Relaxed structures from a DFT study of an adlayer of Cp on Si-terminated NbSi2(10-12)

They can include metastable forms and reference structures, such as a clean host or a free molecule. Learned potentials proposed many of the starting structures, and made any amorphous part.

A slab (C60H60Nb36Si80), relaxed in rev-vdW-DF2 with the first 60 atoms held:
236
Lattice="14.3393 0 0 -1.4309 14.2677 0 0 0 27.5" pbc="T T F"
Si 10.837 1.617 6
Si 6.56 2.243 6.037
Si -0.275 5.184 6
Si 9.787 5.81 6.037
Si 2.952 8.751 6
Si 13.014 9.377 6.037
Si 6.179 12.318 6
Si 1.902 12.944 6.037
Si 13.782 0.504 6.487
Si 2.67 4.071 6.487
Si 5.897 7.638 6.487
Si 9.124 11.205 6.487
Nb 8.364 0.541 6.881
Si 4.105 1.081 6.863
Nb 11.592 4.108 6.881
Si 7.332 4.648 6.863
Nb 0.479 7.675 6.881
Si 10.559 8.215 6.863
Nb 3.706 11.241 6.881
Si -0.553 11.782 6.863
Nb 0.284 2.986 7.313
Nb 3.511 6.553 7.313
Nb 6.738 10.12 7.313
Nb 9.965 13.687 7.313
Nb 1.702 0.082 7.744
Nb 4.929 3.648 7.744
Nb 8.156 7.215 7.744
Nb 11.384 10.782 7.744
Si 9.119 3.031 7.763
Si 12.346 6.598 7.763
Si 1.234 10.165 7.763
Si 4.461 13.732 7.763
Si 12.238 1.901 8.138
Si 1.126 5.468 8.138
Si 4.353 9.035 8.138
Si 7.58 12.602 8.138
Si 6.803 2.023 8.588
Si 2.526 2.649 8.626
Si 10.03 5.59 8.588
Si 5.753 6.216 8.626
Si 13.257 9.157 8.588
Si 8.981 9.783 8.626
Si 2.145 12.724 8.588
Si 12.208 13.35 8.626
Si 9.748 0.911 9.076
Si 12.975 4.478 9.076
Si 1.863 8.045 9.076
Si 5.09 11.611 9.076
Nb 4.331 0.947 9.47
Si 0.071 1.487 9.451
Nb 7.558 4.514 9.47
Si 3.298 5.054 9.451
Nb 10.785 8.081 9.47
Si 6.525 8.621 9.451
Nb -0.327 11.648 9.47
Si 9.753 12.188 9.451
Nb 10.589 3.393 9.901
Nb -0.523 6.959 9.901
Nb 2.704 10.526 9.901
Nb 5.931 14.093 9.901
Nb 12.011 0.508 10.29
Si 5.096 3.43 10.329
Nb 0.903 4.061 10.307
Si 8.322 7.021 10.311
Nb 4.121 7.641 10.303
Si 11.551 10.564 10.336
Nb 7.358 11.2 10.304
Si 0.445 14.153 10.312
Si 8.213 2.292 10.683
Si 11.457 5.873 10.692
Si 0.326 9.423 10.701
Si 3.572 13 10.692
Si 12.845 3.062 11.156
Si 5.893 5.972 11.207
Si 1.718 6.636 11.156
Si 4.97 10.212 11.181
Si 12.35 13.106 11.205
Si 8.174 13.768 11.156
Si 2.706 2.417 11.294
Si 9.164 9.557 11.291
Si 8.955 4.905 11.689
Si 1.068 12.029 11.712
Si 5.685 1.345 11.83
Si 12.142 8.48 11.861
Nb 0.281 1.389 12.012
Nb 3.5 4.955 12.002
Nb 6.739 8.52 12.007
Nb 9.971 12.107 11.995
Si 2.569 8.967 12.149
Si 10.474 1.828 12.161
Si 13.672 5.436 12.167
Si 5.826 12.538 12.193
Nb 3.34 0.172 12.419
Nb 6.573 3.776 12.427
Nb 9.795 7.308 12.417
Nb 13.029 10.916 12.438
Nb 8.008 0.859 12.794
Nb 11.228 4.364 12.773
Nb 0.124 7.988 12.839
Nb 3.334 11.496 12.784
Si 12.274 0.353 12.913
Si 1.133 3.915 12.928
Si 4.328 7.402 12.933
Si 7.647 10.982 12.924
Si 7.401 6.262 13.026
Si -0.488 13.407 13.028
Si 4.186 2.786 13.238
Si 10.626 9.946 13.243
Si 8.965 3.182 13.412
Si 1.103 10.312 13.483
Si 4.316 13.769 13.542
Si 12.178 6.632 13.595
Si 1.944 6.319 13.733
Si 8.566 13.649 13.735
Si 4.993 9.628 13.844
Si 13.259 2.901 13.869
H 9.977 7.053 14.564
H 2.117 14.079 14.587
C 6.838 5.392 14.654
C -1.044 12.58 14.679
H 11.023 4.088 14.752
H 3.193 11.378 14.802
C 3.174 0.762 15.019
C 3.967 2.02 15.026
H 7.228 3.138 15.005
C 9.917 3.82 15.007
C 9.571 7.993 14.996
H -0.79 10.303 14.994
C 2.132 10.955 15.05
H 7.876 5.507 15.068
H 0.476 7.95 15.123
C 10.365 9.24 15.055
H 0.007 12.656 15.057
H 8.24 1.117 15.179
H 5.044 1.825 15.192
C 6.593 4.001 15.174
C 12.985 11.207 15.207
H 13.832 0.252 15.325
H 3.151 5.126 15.278
H 5.827 7.278 15.302
H 2.702 8.776 15.285
H 11.435 9.048 15.257
H 9.766 12.48 15.341
H 5.701 13.137 15.287
H 10.255 1.616 15.421
H 13.394 5.819 15.429
C 12.855 6.787 15.445
C 5.002 13.995 15.36
C 5.971 6.224 15.493
C 12.491 13.463 15.533
C 2.319 5.786 15.585
C -0.515 7.895 15.612
H 6.592 9.705 15.575
C 8.91 13.122 15.615
C 7.298 0.879 15.694
H 12.17 1.997 15.672
H 7.263 11.569 15.672
C 9.975 2.582 15.827
H 9.476 5.901 15.806
C 2.309 9.665 15.765
H 4.877 11.784 15.791
C 13.063 2.625 15.892
H 0.702 4.202 15.892
C 5.524 9.646 15.872
C 9.477 4.84 15.986
C 8.603 8.031 15.973
H 1.487 12.917 15.995
C 2.283 0.802 16.067
C 3.39 2.781 16.142
H 11.956 4.595 16.117
C 9.726 10.003 16.136
C 1.598 11.851 16.097
H 7.893 7.25 16.228
C 7.78 12.362 16.198
C 1.257 5.038 16.309
H 1.612 0.009 16.38
H 3.685 3.771 16.45
C 5.899 4.13 16.351
H 3.623 7.458 16.425
C 5.02 10.922 16.413
C 12.311 11.372 16.392
C 5.486 5.478 16.532
H 10.028 10.981 16.479
C 4.099 13.876 16.528
C 12.547 3.832 16.589
C 2.808 6.761 16.586
C 11.963 6.909 16.617
C 11.986 12.747 16.583
H 11.573 0.462 16.68
C 8.701 9.275 16.67
H 3.35 13.104 16.651
C 9.298 14.049 16.708
C 2.425 2.042 16.756
C -0.827 8.577 16.758
H -0.074 0.961 16.949
C 6.951 1.347 16.927
H 11.143 6.244 16.856
C 13.771 1.915 17.01
C 9.607 2.861 17.108
H 5.724 3.332 17.062
C 5.451 8.754 17.076
C 1.911 9.809 17.06
H 12.096 10.583 17.105
C 9.297 4.262 17.209
H 5.872 7.764 17.16
H -0.281 9.417 17.167
C 1.48 11.165 17.27
C 5.844 0.574 17.433
H 4.883 5.831 17.365
C 12.367 7.966 17.376
H 11.433 13.14 17.432
H 7.456 2.136 17.473
H 8.058 9.586 17.492
C 7.542 12.792 17.469
H 1.853 2.354 17.623
C 1.168 5.518 17.581
C 4.703 10.814 17.728
C 2.14 6.574 17.756
H 1.914 9.027 17.811
C 8.5 13.828 17.789
H 9.574 2.141 17.921
C 12.838 3.797 17.911
H 9.004 4.785 18.12
C 4.996 9.464 18.146
H 6.759 12.422 18.128
C 13.594 2.596 18.174
H 1.137 11.584 18.217
H 0.482 5.169 18.348
H 11.909 8.291 18.311
H 5.363 0.727 18.4
H 4.282 11.601 18.352
H 12.538 4.545 18.645
H 2.316 7.112 18.689
H 10.011 0.063 18.754
H 13.965 2.279 19.15
H 4.901 9.076 19.161
